Relaxed crystal structures

Sc3MgN (Pm-3m), relaxed in r2SCAN:
{"group": "Pm-3m", "cell": {"a": 4.513}, "sites": [["Sc", "3c", 0, 0.5, 0.5], ["Mg", "1a", 0, 0, 0], ["N", "1b", 0.5, 0.5, 0.5]]}

Sc3SnB (Pm-3m), relaxed in PBEsol:
{"group": "Pm-3m", "cell": {"a": 4.602}, "sites": [["Sc", "3c", 0, 0.5, 0.5], ["Sn", "1a", 0, 0, 0], ["B", "1b", 0.5, 0.5, 0.5]]}
